Relaxed surfaces of MnAu8 (I4/mmm)

Miller indices refer to the conventional cell with roughly a = 8.8 Å, c = 4.1 Å. A slab's termination, or an adsorbate's site, needn't be the most stable one. Unless it was free, the lattice is the bulk crystal's, which may come from another functional.

A (301) slab with H added as an adsorbate (Au64HMn8, net moment 0.1 μB), relaxed in r2SCAN with the first 36 atoms held:
73
Lattice="8.7087 0 0 -0.0101 15.0992 0 0 0 21.4507" pbc="T T F"
Au 0.004 1.639 5.876
Mn 2.879 1.662 5.949
Au 5.725 1.658 5.877
Au 1.447 4.146 5.896
Au 4.293 4.128 5.88
Au 7.241 4.184 5.929
Au 2.899 6.709 5.891
Au 5.774 6.735 5.882
Au 8.665 6.734 5.896
Au 1.365 9.207 5.877
Au 4.353 9.188 5.876
Mn 7.228 9.211 5.949
Au 2.881 11.733 5.929
Au 5.797 11.696 5.896
Au 8.643 11.677 5.88
Au 1.415 14.284 5.882
Au 4.306 14.284 5.896
Au 7.249 14.258 5.891
Mn 4.338 7.54 8.217
Mn 8.687 15.09 8.217
Au 2.853 0.009 8.273
Au 1.431 2.467 8.27
Au 4.331 2.502 8.29
Au 7.267 2.478 8.293
Au 0.019 5.046 8.335
Au 2.883 5.073 8.331
Au 5.775 5.061 8.29
Au 1.472 7.516 8.331
Au 7.202 7.559 8.273
Au 2.907 10.027 8.293
Au 5.781 10.017 8.27
Au 8.681 10.051 8.29
Au 1.416 12.611 8.29
Au 4.369 12.595 8.335
Au 7.232 12.622 8.331
Au 5.821 15.066 8.331
Au 1.441 0.794 10.642
Au 7.284 0.788 10.613
Au 4.336 5.892 10.623
Au 2.921 8.332 10.619
Au 5.785 8.371 10.612
Au 8.688 13.436 10.63
Au 4.392 0.795 10.659
Au 0.024 3.402 10.678
Au 2.894 3.389 10.655
Au 5.831 3.359 10.663
Mn 1.464 5.869 10.733
Au 7.302 5.851 10.686
Au 0.024 8.343 10.659
Au 1.473 10.911 10.675
Au 4.372 10.942 10.68
Au 7.271 10.946 10.686
Au 2.935 13.392 10.688
Mn 5.812 13.412 10.716
Au 0.006 1.727 13.044
Au 2.939 1.696 13.013
Mn 7.284 4.205 13.007
Au 7.267 9.2 13.022
Mn 2.937 11.726 12.992
Au 7.228 14.265 13.009
Au 5.866 1.75 13.074
Au 1.442 4.223 13.075
Au 4.436 4.204 13.073
Au 0.028 6.669 13.074
Au 2.917 6.683 13.059
Au 5.843 6.674 13.062
Au 1.523 9.226 13.056
Au 4.361 9.256 13.055
Au 5.796 11.761 13.06
Au 4.394 14.222 13.05
Au 1.502 14.322 13.125
Au 0.028 11.652 13.152
H 1.253 12.724 13.944

A (301) slab with H added as an adsorbate (Au64HMn8, net moment 0.1 μB), relaxed in r2SCAN with the first 36 atoms held:
73
Lattice="8.7087 0 0 -0.0101 15.0992 0 0 0 21.4507" pbc="T T F"
Au 0.004 1.639 5.876
Mn 2.879 1.662 5.949
Au 5.725 1.658 5.877
Au 1.447 4.146 5.896
Au 4.293 4.128 5.88
Au 7.241 4.184 5.929
Au 2.899 6.709 5.891
Au 5.774 6.735 5.882
Au 8.665 6.734 5.896
Au 1.365 9.207 5.877
Au 4.353 9.188 5.876
Mn 7.228 9.211 5.949
Au 2.881 11.733 5.929
Au 5.797 11.696 5.896
Au 8.643 11.677 5.88
Au 1.415 14.284 5.882
Au 4.306 14.284 5.896
Au 7.249 14.258 5.891
Mn 4.338 7.54 8.217
Mn 8.687 15.09 8.217
Au 2.853 0.009 8.273
Au 1.431 2.467 8.27
Au 4.331 2.502 8.29
Au 7.267 2.478 8.293
Au 0.019 5.046 8.335
Au 2.883 5.073 8.331
Au 5.775 5.061 8.29
Au 1.472 7.516 8.331
Au 7.202 7.559 8.273
Au 2.907 10.027 8.293
Au 5.781 10.017 8.27
Au 8.681 10.051 8.29
Au 1.416 12.611 8.29
Au 4.369 12.595 8.335
Au 7.232 12.622 8.331
Au 5.821 15.066 8.331
Au 1.427 0.818 10.606
Au 7.279 0.789 10.628
Au 5.823 3.372 10.647
Au 4.326 5.896 10.623
Au 2.917 8.339 10.623
Au 5.781 8.369 10.616
Au 8.693 13.449 10.631
Au 4.366 0.803 10.671
Au 0.018 3.386 10.697
Au 2.886 3.377 10.673
Au 7.309 5.849 10.683
Mn 1.459 5.872 10.726
Au 0.024 8.348 10.661
Au 1.475 10.896 10.658
Au 7.251 10.942 10.656
Au 4.369 10.953 10.679
Au 2.929 13.404 10.698
Mn 5.81 13.42 10.715
Au 5.875 1.738 13.047
Mn 7.279 4.212 13.004
Au 7.278 9.226 13.016
Mn 2.931 11.733 13.003
Au 4.412 14.195 13.045
Au 7.244 14.224 13.038
Au 2.983 1.71 13.088
Au 8.69 1.74 13.103
Au 4.44 4.209 13.067
Au 1.44 4.267 13.059
Au 0.019 6.699 13.071
Au 2.911 6.714 13.058
Au 5.838 6.677 13.052
Au 1.509 9.272 13.077
Au 4.36 9.255 13.053
Au 0.096 11.741 13.059
Au 5.806 11.738 13.068
Au 1.487 14.189 13.125
H 1.572 0.852 13.873

A (301) slab with N added as an adsorbate (Au64Mn8N, net moment 1 μB), relaxed in r2SCAN with the first 36 atoms held:
73
Lattice="8.7087 0 0 -0.0101 15.0992 0 0 0 21.4507" pbc="T T F"
Au 0.004 1.639 5.876
Mn 2.879 1.662 5.949
Au 5.725 1.658 5.877
Au 1.447 4.146 5.896
Au 4.293 4.128 5.88
Au 7.241 4.184 5.929
Au 2.899 6.709 5.891
Au 5.774 6.735 5.882
Au 8.665 6.734 5.896
Au 1.365 9.207 5.877
Au 4.353 9.188 5.876
Mn 7.228 9.211 5.949
Au 2.881 11.733 5.929
Au 5.797 11.696 5.896
Au 8.643 11.677 5.88
Au 1.415 14.284 5.882
Au 4.306 14.284 5.896
Au 7.249 14.258 5.891
Mn 4.338 7.54 8.217
Mn 8.687 15.09 8.217
Au 2.853 0.009 8.273
Au 1.431 2.467 8.27
Au 4.331 2.502 8.29
Au 7.267 2.478 8.293
Au 0.019 5.046 8.335
Au 2.883 5.073 8.331
Au 5.775 5.061 8.29
Au 1.472 7.516 8.331
Au 7.202 7.559 8.273
Au 2.907 10.027 8.293
Au 5.781 10.017 8.27
Au 8.681 10.051 8.29
Au 1.416 12.611 8.29
Au 4.369 12.595 8.335
Au 7.232 12.622 8.331
Au 5.821 15.066 8.331
Au 1.456 0.813 10.645
Au 7.302 0.787 10.608
Au 2.886 3.407 10.644
Au 4.332 5.889 10.623
Au 2.919 8.332 10.608
Au 0.006 8.356 10.649
Au 5.764 8.37 10.595
Au 0.004 13.436 10.646
Au 4.387 0.801 10.651
Au 0.017 3.416 10.677
Au 5.831 3.355 10.659
Mn 1.456 5.881 10.732
Au 7.291 5.861 10.677
Au 1.477 10.922 10.697
Au 4.362 10.944 10.684
Au 7.272 10.947 10.683
Au 2.946 13.394 10.715
Mn 5.831 13.409 10.707
Au 0.013 1.757 13.044
Au 2.968 1.774 13.009
Mn 7.28 4.214 13.006
Au 1.505 9.168 13.004
Au 7.21 9.164 13.009
Mn 2.928 11.724 13.045
Au 4.461 14.249 13.006
Au 7.266 14.271 13.006
Au 5.883 1.757 13.065
Au 1.436 4.244 13.079
Au 4.447 4.218 13.079
Au 0.009 6.668 13.069
Au 2.921 6.675 13.066
Au 5.833 6.668 13.067
Au 4.336 9.248 13.054
Au 5.783 11.747 13.052
Au 1.526 14.46 13.15
Au 8.63 11.599 13.173
N 1.609 12.544 13.941
